Relaxed structures: PbZr0.75Ge0.25O3/La0.5Y0.5LuO3 on SrZr0.25Sn0.75O3(001)

Each layer is strained to the substrate's lattice, and an alloy is one ordered cell. In a superlattice, the layers' middles were held while the interfaces relaxed.

Bulk PbZr0.75Ge0.25O3, strained in its (001) plane, started from a⁻a⁻c⁻ tilts (PbZr0.75Ge0.25O3), relaxed in r2SCAN:
{"group": "P-1", "cell": {"a": 5.745, "b": 5.745, "c": 8.169, "alpha": 90.01, "beta": 90.38, "gamma": 90.0}, "sites": [["Ge", "1h", 0.5, 0.5, 0.5], ["O", "2i", 0.0279, 0.9631, 0.2513], ["O", "2i", 0.1935, 0.3079, 0.0051], ["O", "2i", 0.2589, 0.7351, 0.5247], ["O", "2i", 0.2671, 0.2567, 0.4955], ["O", "2i", 0.3053, 0.8041, 0.9751], ["O", "2i", 0.4716, 0.5312, 0.2633], ["Pb", "2i", 0.0158, 0.5053, 0.257], ["Pb", "2i", 0.4966, 0.9958, 0.263], ["Zr", "1a", 0, 0, 0], ["Zr", "1b", 0, 0, 0.5], ["Zr", "1e", 0.5, 0.5, 0]]}

A superlattice of the two layers (3 Ge, 5 La, 11 Lu, 72 O, 13 Pb, 6 Y and 10 Zr atoms), relaxed in r2SCAN:
120
Lattice="5.745 0 0 0 5.745 0 0.0083 -0.1757 49.7059" pbc="T T T"
Zr 2.799 2.887 0.032
Lu 0.016 5.726 0.08
O 4.039 1.332 0.599
O 4.518 4.041 0.613
Y 5.648 2.591 2.022
O 2.125 3.115 2.085
La 2.919 5.504 2.124
O 0.61 0.4 2.158
O 4.675 3.957 3.525
O 3.962 1.103 3.702
Lu 5.73 0.008 4.238
Lu 2.913 2.889 4.231
O 1.762 4.63 4.754
O 1.117 1.789 4.864
La 2.796 0.29 6.312
O 3.718 2.616 6.32
Y 0.142 3.159 6.323
O 5.077 5.33 6.325
O 1.096 1.783 7.777
O 1.75 4.618 7.854
Lu 5.745 0 8.422
Lu 2.873 2.872 8.422
O 3.995 1.127 8.991
O 4.649 3.962 9.068
O 0.664 0.408 10.528
Y 5.618 2.586 10.528
O 2.04 3.138 10.528
La 2.945 5.465 10.528
O 4.649 3.962 11.988
O 3.995 1.127 12.065
Lu 5.745 0 12.634
Lu 2.873 2.873 12.634
O 1.75 4.618 13.202
O 1.096 1.783 13.279
La 2.8 0.28 14.739
O 3.705 2.607 14.739
Y 0.127 3.159 14.739
O 5.081 5.337 14.739
O 1.087 1.764 16.184
O 1.721 4.592 16.263
Lu 5.731 -0.001 16.842
Lu 2.853 2.857 16.845
O 3.923 1.061 17.333
O 4.628 3.943 17.538
O 0.645 0.414 18.949
La 2.931 5.443 18.926
Y 5.583 2.608 19.039
O 2.007 3.138 18.963
O 4.004 1.199 20.378
O 4.542 4.019 20.474
Lu 5.713 0.036 21.024
Lu 2.795 2.825 21.064
O 0.918 1.881 21.631
O 1.624 4.551 21.634
Pb 2.776 0.122 23.114
O 3.593 2.832 23.211
Y 0.094 3.227 23.155
O 5.219 5.437 23.196
O 1.109 1.762 24.745
O 1.598 4.463 24.776
Zr 5.703 0.091 25.144
Zr 2.94 2.901 25.171
O 3.98 1.118 25.493
O 4.614 4.008 25.48
O 0.293 5.623 27.235
Pb 2.912 0.189 27.425
O 2.674 2.727 27.38
Pb 5.707 3.065 27.359
O 4.283 4.17 29.091
O 4.245 1.433 29.199
Zr 0.057 0.034 29.278
Ge 2.869 2.876 29.288
O 1.505 4.185 29.43
O 1.544 1.44 29.479
O 3.109 2.919 31.222
Pb 5.68 2.945 31.232
Pb 2.919 -0.063 31.298
O 5.516 5.494 31.31
O 1.129 1.688 33.167
O 1.772 4.566 33.331
Zr 5.748 -0.068 33.371
O 3.979 1.044 33.411
Zr 2.876 2.805 33.371
O 4.622 3.922 33.575
O 0.216 0.081 35.423
Pb 2.845 0.011 35.469
O 2.7 2.625 35.522
Pb 0.024 2.773 35.52
O 4.228 4.164 37.252
O 4.275 1.441 37.42
Zr 5.749 -0.095 37.455
Ge 2.877 2.778 37.455
O 1.479 4.115 37.489
O 1.526 1.392 37.658
Pb 5.73 2.783 39.389
O 3.054 2.931 39.388
Pb 2.909 5.545 39.44
O 5.538 5.475 39.486
O 1.106 1.655 41.357
Zr 5.728 -0.136 41.541
Zr 2.873 2.73 41.529
O 1.762 4.527 41.46
O 3.992 1.021 41.576
O 4.581 3.909 41.732
O 0.251 0.067 43.599
Pb 2.784 5.427 43.621
Pb 0.083 2.573 43.675
O 2.631 2.809 43.682
O 4.218 1.408 45.46
O 4.207 4.131 45.476
Ge 2.875 2.706 45.618
Zr 5.658 5.551 45.632
O 1.526 4.216 45.723
O 1.434 1.488 45.775
Pb 0.054 2.508 47.545
Pb 2.802 5.389 47.513
O 5.521 0.077 47.638
O 3.025 2.853 47.561
O 1.931 4.603 49.547
O 1.018 1.787 49.568
